Relaxed structures: ScRuGa

In ScRuGa, every Sc atom was replaced by Ti, Y or Zr. Each began in the structure of ScRuGa, and the atoms and the lattice relaxed within its symmetry.

ScRuGa (P-62m), relaxed in WC (GPAW):
{"group": "P-62m", "cell": {"a": 7.101, "c": 3.291}, "sites": [["Ga", "1a", 0, 0, 0], ["Ga", "2d", "1/3", "2/3", 0.5], ["Ru", "3g", 0, 0.2681, 0.5], ["Sc", "3f", 0, 0.618, 0]]}

ScRuGa (P-62m), relaxed in MS0 (VASP):
{"group": "P-62m", "cell": {"a": 7.126, "c": 3.306}, "sites": [["Ga", "1a", 0, 0, 0], ["Ga", "2d", "1/3", "2/3", 0.5], ["Ru", "3g", 0, 0.2655, 0.5], ["Sc", "3f", 0, 0.6185, 0]]}

ScRuGa (P-62m), relaxed in HSE06 (our DFT code):
{"group": "P-62m", "cell": {"a": 7.145, "c": 3.287}, "sites": [["Ga", "1a", 0, 0, 0], ["Ga", "2d", "1/3", "2/3", 0.5], ["Ru", "3g", 0, 0.2667, 0.5], ["Sc", "3f", 0, 0.6194, 0]]}

ScRuGa (P-62m), relaxed in HISS (our DFT code):
{"group": "P-62m", "cell": {"a": 7.132, "c": 3.27}, "sites": [["Ga", "1a", 0, 0, 0], ["Ga", "2d", "1/3", "2/3", 0.5], ["Ru", "3g", 0, 0.2658, 0.5], ["Sc", "3f", 0, 0.6193, 0]]}

TiRuGa (P-62m), relaxed in PBEsol (our DFT code):
{"group": "P-62m", "cell": {"a": 6.889, "c": 3.159}, "sites": [["Ga", "1a", 0, 0, 0], ["Ga", "2d", "1/3", "2/3", 0.5], ["Ru", "3g", 0, 0.2701, 0.5], ["Ti", "3f", 0, 0.5989, 0]]}

TiRuGa (P-62m), relaxed in MS0 (VASP):
{"group": "P-62m", "cell": {"a": 6.86, "c": 3.204}, "sites": [["Ga", "1a", 0, 0, 0], ["Ga", "2d", "1/3", "2/3", 0.5], ["Ru", "3g", 0, 0.2666, 0.5], ["Ti", "3f", 0, 0.5969, 0]]}

TiRuGa (P-62m), relaxed in r2SCAN+SOC (our DFT code):
{"group": "P-62m", "cell": {"a": 6.907, "c": 3.195}, "sites": [["Ga", "1a", 0, 0, 0], ["Ga", "2d", "1/3", "2/3", 0.5], ["Ru", "3g", 0, 0.2684, 0.5], ["Ti", "3f", 0, 0.5968, 0]]}

TiRuGa (P-62m), relaxed in HSE06 (our DFT code):
{"group": "P-62m", "cell": {"a": 6.889, "c": 3.183}, "sites": [["Ga", "1a", 0, 0, 0], ["Ga", "2d", "1/3", "2/3", 0.5], ["Ru", "3g", 0, 0.2681, 0.5], ["Ti", "3f", 0, 0.5955, 0]]}

TiRuGa (P-62m), relaxed in HISS (our DFT code):
{"group": "P-62m", "cell": {"a": 6.859, "c": 3.17}, "sites": [["Ga", "1a", 0, 0, 0], ["Ga", "2d", "1/3", "2/3", 0.5], ["Ru", "3g", 0, 0.2675, 0.5], ["Ti", "3f", 0, 0.5953, 0]]}

YRuGa (P-62m), relaxed in PBEsol (our DFT code):
{"group": "P-62m", "cell": {"a": 7.254, "c": 3.551}, "sites": [["Ga", "1a", 0, 0, 0], ["Ga", "2d", "1/3", "2/3", 0.5], ["Ru", "3g", 0, 0.255, 0.5], ["Y", "3f", 0, 0.6142, 0]]}

YRuGa (P-62m), relaxed in MS0 (VASP):
{"group": "P-62m", "cell": {"a": 7.306, "c": 3.573}, "sites": [["Ga", "1a", 0, 0, 0], ["Ga", "2d", "1/3", "2/3", 0.5], ["Ru", "3g", 0, 0.2529, 0.5], ["Y", "3f", 0, 0.6144, 0]]}

YRuGa (P-62m), relaxed in r2SCAN+SOC (our DFT code):
{"group": "P-62m", "cell": {"a": 7.338, "c": 3.565}, "sites": [["Ga", "1a", 0, 0, 0], ["Ga", "2d", "1/3", "2/3", 0.5], ["Ru", "3g", 0, 0.2544, 0.5], ["Y", "3f", 0, 0.6152, 0]]}

YRuGa (P-62m), relaxed in HSE06 (our DFT code):
{"group": "P-62m", "cell": {"a": 7.383, "c": 3.5}, "sites": [["Ga", "1a", 0, 0, 0], ["Ga", "2d", "1/3", "2/3", 0.5], ["Ru", "3g", 0, 0.255, 0.5], ["Y", "3f", 0, 0.619, 0]]}

YRuGa (P-62m), relaxed in HISS (our DFT code):
{"group": "P-62m", "cell": {"a": 7.386, "c": 3.475}, "sites": [["Ga", "1a", 0, 0, 0], ["Ga", "2d", "1/3", "2/3", 0.5], ["Ru", "3g", 0, 0.2541, 0.5], ["Y", "3f", 0, 0.6196, 0]]}

ZrRuGa (P-62m), relaxed in PBEsol (our DFT code):
{"group": "P-62m", "cell": {"a": 7.026, "c": 3.395}, "sites": [["Ga", "1a", 0, 0, 0], ["Ga", "2d", "1/3", "2/3", 0.5], ["Ru", "3g", 0, 0.2582, 0.5], ["Zr", "3f", 0, 0.5965, 0]]}

ZrRuGa (P-62m), relaxed in WC (GPAW):
{"group": "P-62m", "cell": {"a": 7.042, "c": 3.4}, "sites": [["Ga", "1a", 0, 0, 0], ["Ga", "2d", "1/3", "2/3", 0.5], ["Ru", "3g", 0, 0.259, 0.5], ["Zr", "3f", 0, 0.5964, 0]]}

ZrRuGa (P-62m), relaxed in MS0 (VASP):
{"group": "P-62m", "cell": {"a": 7.041, "c": 3.419}, "sites": [["Ga", "1a", 0, 0, 0], ["Ga", "2d", "1/3", "2/3", 0.5], ["Ru", "3g", 0, 0.2569, 0.5], ["Zr", "3f", 0, 0.5965, 0]]}

ZrRuGa (P-62m), relaxed in r2SCAN+SOC (our DFT code):
{"group": "P-62m", "cell": {"a": 7.074, "c": 3.419}, "sites": [["Ga", "1a", 0, 0, 0], ["Ga", "2d", "1/3", "2/3", 0.5], ["Ru", "3g", 0, 0.2574, 0.5], ["Zr", "3f", 0, 0.5963, 0]]}

ZrRuGa (P-62m), relaxed in HSE06 (our DFT code):
{"group": "P-62m", "cell": {"a": 7.068, "c": 3.395}, "sites": [["Ga", "1a", 0, 0, 0], ["Ga", "2d", "1/3", "2/3", 0.5], ["Ru", "3g", 0, 0.2575, 0.5], ["Zr", "3f", 0, 0.5968, 0]]}

ZrRuGa (P-62m), relaxed in HISS (our DFT code):
{"group": "P-62m", "cell": {"a": 7.051, "c": 3.384}, "sites": [["Ga", "1a", 0, 0, 0], ["Ga", "2d", "1/3", "2/3", 0.5], ["Ru", "3g", 0, 0.2564, 0.5], ["Zr", "3f", 0, 0.5985, 0]]}

YRuGa (P-62m), held on the lattice of ScRuGa, relaxed in r2SCAN (our DFT code):
{"group": "P-62m", "cell": {"a": 7.13, "c": 3.312}, "sites": [["Ga", "1a", 0, 0, 0], ["Ga", "2d", "1/3", "2/3", 0.5], ["Ru", "3g", 0, 0.2605, 0.5], ["Y", "3f", 0, 0.6158, 0]]}

YRuGa (P-62m), held on the lattice of ScRuGa, relaxed in PBEsol (our DFT code):
{"group": "P-62m", "cell": {"a": 7.086, "c": 3.284}, "sites": [["Ga", "1a", 0, 0, 0], ["Ga", "2d", "1/3", "2/3", 0.5], ["Ru", "3g", 0, 0.2621, 0.5], ["Y", "3f", 0, 0.6161, 0]]}

YRuGa (P-62m), held on the lattice of ScRuGa, relaxed in MS0 (VASP):
{"group": "P-62m", "cell": {"a": 7.126, "c": 3.307}, "sites": [["Ga", "1a", 0, 0, 0], ["Ga", "2d", "1/3", "2/3", 0.5], ["Ru", "3g", 0, 0.2597, 0.5], ["Y", "3f", 0, 0.6154, 0]]}

YRuGa (P-62m), held on the lattice of ScRuGa, relaxed in r2SCAN+SOC (our DFT code):
{"group": "P-62m", "cell": {"a": 7.13, "c": 3.313}, "sites": [["Ga", "1a", 0, 0, 0], ["Ga", "2d", "1/3", "2/3", 0.5], ["Ru", "3g", 0, 0.2606, 0.5], ["Y", "3f", 0, 0.6158, 0]]}

YRuGa (P-62m), held on the lattice of ScRuGa, relaxed in HSE06 (our DFT code):
{"group": "P-62m", "cell": {"a": 7.146, "c": 3.286}, "sites": [["Ga", "1a", 0, 0, 0], ["Ga", "2d", "1/3", "2/3", 0.5], ["Ru", "3g", 0, 0.2601, 0.5], ["Y", "3f", 0, 0.6176, 0]]}

YRuGa (P-62m), held on the lattice of ScRuGa, relaxed in HISS (our DFT code):
{"group": "P-62m", "cell": {"a": 7.132, "c": 3.269}, "sites": [["Ga", "1a", 0, 0, 0], ["Ga", "2d", "1/3", "2/3", 0.5], ["Ru", "3g", 0, 0.259, 0.5], ["Y", "3f", 0, 0.6177, 0]]}
